Relaxed structures: amorphous Sn46Zn42In12 oxide

A learned potential made each cell by melting and quenching, and DFT then relaxed it at 0 K.

A cell of the glass, with its volume free (In4O59Sn18Zn17), relaxed in r2SCAN+rVV10:
98
Lattice="10.7781 0 0 0 10.7781 0 0 0 10.7781" pbc="T T T"
O 3.616 7.385 0.013
Zn 7.961 5.624 0.223
O 7.831 9.36 0.487
O 6.499 6.797 0.667
O 9.763 2.035 0.78
O 9.281 6.82 0.941
O 7.468 3.819 0.986
Zn 3.671 9.111 1.029
Sn 9.2 10.758 0.983
Zn 3.019 0.915 1.107
Zn 0.732 3.129 1.149
Zn 5.509 3.528 1.062
O 4.926 10.719 1.182
O 7.578 1.159 1.676
Zn 3.3 6.392 1.681
O 4.169 4.696 1.928
Sn 8.011 7.978 2.094
Zn 10.606 6.28 2.224
Sn 8.666 2.828 2.415
O 10.285 4.17 2.427
O 1.974 10.62 2.486
O 5.117 2.275 2.645
O 2.045 2.405 2.563
O 1.641 6.573 2.667
O 3.924 8.16 2.679
O 9.316 9.701 2.669
Sn 5.953 0.4 2.849
O 6.674 9.258 2.957
Sn 3.625 3.427 3.339
O 6.757 6.772 3.369
O 9.912 1.511 3.473
O 9.361 7.119 3.518
Zn 2.966 9.604 3.776
Sn 1.117 1.039 3.885
O 7.938 3.774 4.033
Sn 5.405 8.095 4.053
O 7.269 0.953 4.259
Zn 0.073 4.225 4.285
O 2.16 4.431 4.309
O 4.804 10.273 4.374
Sn 8.947 10.641 4.492
Zn 7.42 5.553 4.618
O 4.252 6.343 4.583
Sn 2.162 6.472 4.62
O 0.119 10.263 4.836
O 2.266 8.385 5.144
O 3.9 2.75 5.234
O 0.269 5.933 5.234
O 2.461 0.353 5.323
O 0.707 2.641 5.422
Sn 9.786 7.511 5.407
O 8.29 8.976 5.402
In 7.427 2.553 5.64
Zn 4.347 0.832 5.917
O 5.551 7.927 6.123
O 8.929 1.024 6.267
Sn 2.437 3.639 6.315
O 6.276 4.858 6.26
O 8.347 6.461 6.338
Sn 1.359 9.717 6.415
O 2.677 5.651 6.529
Sn 4.685 6.083 6.588
O 8.949 3.67 6.743
O 6.067 1.585 6.767
O 10.709 8.378 6.914
Sn 10.392 2.199 7.157
In 7.247 8.33 7.213
O 0.719 0.523 7.552
Sn 7.835 5.039 7.751
O 1.186 3.377 7.929
O 3.815 3.68 7.918
O 3.859 0.965 7.985
Zn 8.188 0.41 8.099
O 2.351 9.175 8.08
O 4.16 6.574 8.447
O 8.442 9.359 8.439
Sn 5.327 2.26 8.526
O 6.93 6.659 8.561
O 6.721 3.726 8.835
Zn 3.964 10.012 8.762
O 9.502 1.701 8.861
Zn 10.049 8.545 9.042
Zn 2.406 7.439 9.057
O 5.6 9.099 9.154
O 0.571 7.239 9.441
In 1.243 0.129 9.501
O 6.814 1.12 9.483
Sn 2.592 3.398 9.542
O 9.034 4.824 9.477
Zn 10.771 5.551 9.865
Sn 5.441 7.227 9.856
In 8.234 2.761 10.048
O 4.413 2.826 10.346
O 10.461 10 10.442
O 2.912 10.232 10.474
O 1.743 1.898 10.565
Zn 6.314 10.331 10.557
O 1.475 4.587 10.688

A cell of the glass, with its volume free (In4O61Sn19Zn17), relaxed in r2SCAN+rVV10:
101
Lattice="10.7121 0 0 0 10.7121 0 0 0 10.7121" pbc="T T T"
In 3.325 0.992 0.216
O 6.665 5.707 0.28
Sn 0.518 3.359 0.439
Zn 3.666 8.687 0.464
O 9.685 8.433 0.582
O 4.602 7.092 0.893
O 4.668 10.247 0.965
O 9.531 4.226 1.187
Zn 3.229 5.361 1.22
O 1.853 9.254 1.153
Zn 5.228 2.881 1.335
O 10.408 1.56 1.375
O 7.07 8.294 1.387
Sn 6.606 10.434 1.561
O 1.75 3.959 1.881
O 6.542 1.695 2.045
O 2.127 6.699 2.04
O 4.876 4.601 2.089
Sn 6.083 6.429 2.103
O 3.595 1.694 2.16
Sn 8.839 8.203 2.426
O 8.582 10.3 2.358
Zn 8.803 4.143 2.944
O 7.89 5.941 2.858
Sn 1.536 8.41 2.983
O 10.492 7.428 3.127
Zn 4.061 0.028 3.199
Sn 9.791 0.926 3.26
Zn 2.372 2.586 3.339
In 1.071 5.468 3.318
O 5.891 10.032 3.396
O 0.576 10.151 3.699
O 4.989 6.698 3.761
Zn 6.443 2.2 3.854
O 3.18 9.12 3.884
O 8.496 2.472 3.989
Zn 4.333 4.785 4.032
O 7.999 8.166 4.231
O 0.636 1.895 4.257
O 10.113 4.805 4.254
O 2.482 4.201 4.459
O 1.842 7.019 4.711
O 3.233 1.088 4.774
O 5.778 3.717 4.807
Zn 8.622 6.248 4.77
Sn 6.991 9.682 5.047
O 8.732 0.215 5.146
Sn 3.951 7.644 5.187
Zn 0.137 3.385 5.39
Sn 1.35 0.245 5.452
O 6.217 0.984 5.49
O 5.308 8.937 5.974
O 4.202 5.737 6.128
Sn 8.199 1.964 6.198
O 7.214 5.976 6.24
O 9.8 6.769 6.31
Zn 2.659 4.446 6.439
O 0.363 9.299 6.36
Sn 4.386 1.24 6.463
Sn 0.976 7.419 6.53
O 9.324 3.559 6.605
Sn 5.828 4.55 6.655
O 2.832 8.194 6.747
O 10.615 0.965 6.789
O 7.772 9.025 6.836
O 2.597 0.384 7.123
O 1.245 3.2 7.137
O 4.089 3.113 7.171
O 6.749 2.834 7.374
O 1.343 5.688 7.443
Sn 9.486 10.05 7.453
Sn 8.268 7.046 7.593
O 8.15 0.805 7.874
Zn 5.736 9.059 7.919
O 5.238 0.297 8.087
Sn 10.526 4.336 8.124
Zn 2.898 9.32 8.282
In 1.147 1.449 8.495
O 5.652 4.92 8.602
O 8.884 5.42 8.672
O 9.398 8.399 8.664
O 6.805 7.64 8.93
O 1.377 8.018 8.983
Sn 6.573 1.496 9.05
Zn 3.924 3.618 9.139
O 4.315 8.302 9.238
O 10.262 2.689 9.41
Zn 1.892 6.243 9.366
O 10.286 10.71 9.385
Sn 5.234 6.512 9.718
O 2.167 10.533 9.662
O 0.582 4.987 9.926
O 3.48 5.35 9.958
O 4.948 2.24 10.149
O 2.188 2.565 10.056
Zn 8.038 8.692 10.164
O 7.7 2.541 10.28
Sn 0.538 9.211 10.311
In 8.172 4.519 10.378
O 7.346 10.609 10.363
Zn 9.158 1.228 10.528

A cell of the glass, with its volume free (In4O59Sn18Zn17), relaxed in r2SCAN+rVV10:
98
Lattice="10.6223 0 0 0 10.6223 0 0 0 10.6223" pbc="T T T"
O 7.146 5.118 0.027
Sn 5.952 6.683 0.132
Zn 3.78 3.951 0.205
O 0.078 1.873 0.358
O 7.991 2.004 0.391
Zn 0.621 3.771 0.365
O 5.056 8.452 0.586
Sn 1.7 0.748 0.707
O 7.775 9.93 0.66
Zn 8.487 3.963 0.893
O 2.451 8 0.86
O 3.454 10.402 0.997
O 2.26 5.125 1.186
Sn 9.172 0.709 1.341
O 0.127 10.124 1.279
Zn 6.085 2.409 1.363
O 0.069 7.111 1.541
O 7.238 7.235 1.755
O 10.121 4.305 2.004
O 5.034 5.968 1.972
O 4.247 3.475 2.099
Sn 3.597 8.736 2.337
Sn 7.019 9.16 2.311
O 7.204 3.694 2.537
Zn 0.238 8.799 2.636
O 1.754 1.606 2.656
O 6.567 0.96 2.756
Sn 3.31 5.272 2.921
Sn 6.732 5.611 2.986
O 9.381 1.667 3.067
Sn 10.344 6.029 3.143
Zn 0.293 2.927 3.171
O 5.307 9.187 3.315
O 2.02 9.523 3.31
O 8.694 9.493 3.255
Zn 3.472 2.439 3.417
O 3.344 7.186 3.64
O 8.514 6.038 3.844
O 1.31 5.085 3.865
Sn 7.695 2.262 4
Zn 5.375 0.36 4.23
O 10.574 7.767 4.331
Sn 1.744 0.44 4.554
O 3.469 4.126 4.635
O 3.622 1.035 4.688
O 6.176 5.38 4.847
O 0.995 2.568 4.987
O 6.046 2.298 5.182
O 8.764 3.491 5.192
In 9.096 9.29 5.317
O 0.054 0.104 5.49
O 8.146 0.739 5.525
Zn 3.276 7.896 5.474
Zn 5.066 3.916 5.803
Sn 1.632 4.391 5.824
In 8.072 5.482 5.854
O 5.537 10.171 6.045
O 2.362 9.504 6.149
Zn 0.663 7.363 6.154
In 9.867 2.03 6.3
O 10.432 5.597 6.31
O 2.354 6.342 6.331
O 7.784 7.864 6.266
Zn 3.793 0.417 6.742
Sn 6.695 1.188 6.917
O 4.572 7.59 6.979
Sn 6.198 8.641 7.231
O 10.243 8.659 7.197
O 2.084 1.16 7.265
O 2.982 4.075 7.35
O 0.387 3.413 7.439
O 5.502 4.941 7.385
O 4.929 1.835 7.568
Sn 0.878 10.218 7.624
O 7.771 2.581 7.893
O 8.24 5.537 7.908
Sn 3.748 5.912 7.906
O 7.29 10.191 8.04
O 9.98 0.83 8.069
Zn 2.006 2.733 8.404
Sn 10.191 5.047 8.352
Zn 8.745 7.605 8.359
In 6.652 4.085 8.875
O 2.603 7.363 8.989
O 4.734 10.077 8.969
O 6.81 7.811 9.126
Zn 9.137 2.021 9.304
O 10.275 6.858 9.333
Zn 4.421 1.448 9.39
O 1.361 4.878 9.477
O 1.705 10.085 9.517
O 9.502 3.892 9.816
O 4.488 5.611 9.808
Zn 6.581 9.8 9.82
Sn 3.375 9.001 9.937
O 2.706 2.22 10.183
O 5.428 2.86 10.234
Sn 1.301 6.616 10.564

A cell of the glass, with its volume free (In6O61Sn18Zn16), relaxed in r2SCAN+rVV10:
101
Lattice="10.857 0 0 0 10.857 0 0 0 10.857" pbc="T T T"
Sn 4.193 10.476 0.753
O 0.41 7.096 0.936
O 5.415 1.269 0.959
In 1.41 3.429 1.011
In 7.435 1.006 1.222
O 2.635 9.124 1.196
O 3.529 3.159 1.255
O 10.522 4.484 1.288
O 8.438 8.598 1.518
O 10.688 10.442 1.565
Zn 8.701 3.829 1.666
Zn 5.147 7.354 1.68
O 3.881 5.936 1.813
O 5.361 9.199 1.795
Zn 10.313 8.506 1.945
Sn 5.264 4.404 2.019
O 6.905 3.183 2.254
O 1.341 1.87 2.426
O 9.122 1.928 2.561
O 3.701 0.331 2.692
O 8.922 5.628 2.692
O 6.166 6.033 2.856
O 1.673 4.578 2.969
Sn 0.035 5.685 3.03
O 6.926 0.266 3.181
Sn 3.154 2.177 3.232
Zn 7.936 9.438 3.221
Zn 2.531 9.545 3.157
Sn 10.647 0.801 3.255
O 0.286 7.638 3.486
Zn 5.29 10.168 3.529
Zn 3.193 5.555 3.579
O 4.363 3.695 3.7
Zn 7.547 2.136 3.841
Sn 7.643 6.078 4.138
O 1.176 10.422 4.188
O 9.386 10.375 4.343
O 8.245 7.931 4.398
O 3.963 9.159 4.55
O 7.957 4.272 4.936
O 0.122 1.915 4.999
Zn 10.172 8.377 5.028
O 10.653 5.194 5.063
O 3.033 1.668 5.194
O 3.121 6.265 5.351
O 8.095 1.921 5.706
In 9.771 3.431 5.735
O 6.539 6.546 5.835
Zn 2.68 8.304 5.908
Sn 1.386 0.57 5.957
O 6.671 10.109 6.05
Zn 1.176 5.91 6.237
Zn 4.626 10.134 6.176
Sn 8.657 10.846 6.245
O 5.028 4.033 6.338
O 0.821 7.831 6.31
Zn 6.869 3.549 6.355
Zn 7.216 8.256 6.445
Sn 4.768 6.014 6.48
O 9.053 8.836 6.739
O 2.603 10.076 6.863
In 3.793 2.566 7.002
O 10.626 10.843 7.035
O 4.318 7.918 7.157
O 1.916 4.574 7.404
O 4.803 0.715 7.548
O 1.963 1.655 7.635
O 10.045 3.111 7.897
In 10.749 8.834 7.997
O 8.118 0.718 8.093
O 7.488 4.112 8.089
O 5.371 5.918 8.471
O 6.752 8.772 8.51
Sn 1.083 3.127 8.627
Sn 6.313 0.006 8.734
Zn 2.875 10.827 8.696
O 3.536 3.421 9.004
Sn 8.359 2.561 9.075
Zn 2.873 5.32 9.101
O 0.558 7.172 9.134
Sn 4.962 7.841 9.101
O 6.331 1.982 9.424
O 4.476 9.711 9.635
O 1.273 9.866 9.613
Sn 6.963 5.345 9.679
O 8.526 6.714 9.699
O 9.587 9.454 9.771
O 3.253 7.048 9.856
O 1.235 4.582 10.036
O 3.296 0.96 10.349
O 0.699 1.96 10.258
Sn 4.616 2.526 10.436
In 10.292 5.766 10.399
Sn 10.61 0.192 10.515
O 8.488 4.158 10.471
Sn 7.875 8.539 10.454
O 8.975 1.431 10.65
Sn 1.691 8.072 10.595
O 6.97 10.331 10.606
O 6.18 7.198 10.686
O 5.635 4.324 10.855

A cell of the glass, with its volume free (In4O59Sn18Zn17), relaxed in r2SCAN+rVV10:
98
Lattice="10.8968 0 0 0 10.8968 0 0 0 10.8968" pbc="T T T"
Zn 7.043 3.214 0.117
O 9.685 2.363 0.204
O 5.141 2.597 0.462
Sn 8.094 9.035 0.579
O 9.915 7.788 0.718
O 9.637 10.367 0.833
Zn 8.614 5.992 1.046
O 2.627 4.589 1.17
O 10.191 4.857 1.293
Sn 1.096 5.764 1.486
O 4.239 7.574 1.518
Sn 0.153 9.148 1.729
O 2.025 10.03 1.669
Zn 1.677 1.243 1.792
Zn 5.437 6.049 1.802
O 5.599 0.342 1.904
O 7.56 2.96 1.951
Sn 9.583 2.986 2.076
O 1.3 7.578 2.427
In 4.845 2.227 2.516
O 7.638 8.921 2.485
O 7.311 5.99 2.551
Sn 3.22 8.721 2.694
O 10.781 1.509 2.75
O 2.838 2.288 2.821
O 4.93 4.453 2.894
Zn 2.918 4.221 3.131
O 1.215 5.101 3.445
Zn 6.515 10.26 3.358
In 7.017 4.142 3.634
O 10.633 9.395 3.63
Zn 8.118 7.438 3.67
O 4.638 9.707 3.835
O 9.17 3.654 3.936
In 9.844 0.315 4.178
O 5.986 2.191 4.227
Zn 0.686 7.628 4.421
O 2.528 8.372 4.529
Zn 10.638 4.712 4.646
O 9.739 6.858 4.623
O 7.881 10.885 4.675
O 3.094 0.878 5.039
O 7.224 7.983 5.375
O 6.794 5.021 5.517
Sn 3.502 9.864 5.543
O 0.122 0.72 5.855
Sn 5.162 1.687 5.903
O 1.158 3.75 6.072
Zn 7.896 9.644 6.142
Sn 1.805 1.909 6.156
O 3.748 2.994 6.376
O 4.256 5.944 6.391
O 0.903 6.713 6.352
Sn 6.029 6.848 6.43
O 9.746 4.896 6.48
O 4.578 8.482 6.592
Sn 9.645 7.022 6.677
O 9.726 9.042 6.789
O 1.967 9.438 6.845
O 4.719 0.038 6.859
O 6.843 2.267 6.85
Sn 7.819 4.213 7.024
In 2.731 7.483 7.295
Sn 0.275 10.357 7.543
Sn 0.668 5.005 7.641
O 7.848 6.276 7.573
Sn 4.053 4.436 7.723
O 7.084 10.291 7.787
O 1.656 1.049 7.95
Sn 7.942 1.19 8.216
O 8.824 3.028 8.226
O 6.028 4.612 8.214
O 2.518 5.638 8.308
O 5.937 7.579 8.399
Sn 5.24 9.499 8.436
O 10.368 6.475 8.545
O 9.714 0.413 8.617
O 3.565 3.191 9.161
O 0.548 3.795 9.176
O 3.489 8.503 9.154
Zn 1.835 2.377 9.445
O 0.672 9.507 9.367
Sn 6.7 6.099 9.507
O 4.277 0.052 9.578
Zn 0.166 7.696 9.827
Zn 2.42 10.287 9.839
O 7.109 1.579 9.942
Zn 9.677 3.827 9.86
Zn 10.452 0.722 10.436
O 7.969 4.754 10.35
O 6.553 9.775 10.423
Zn 3.514 7.129 10.571
O 5.039 5.741 10.657
O 1.5 1.007 10.761
Zn 3.923 4.055 10.829
O 1.596 6.847 10.772
Sn 5.634 0.637 10.873
O 7.527 7.256 10.863
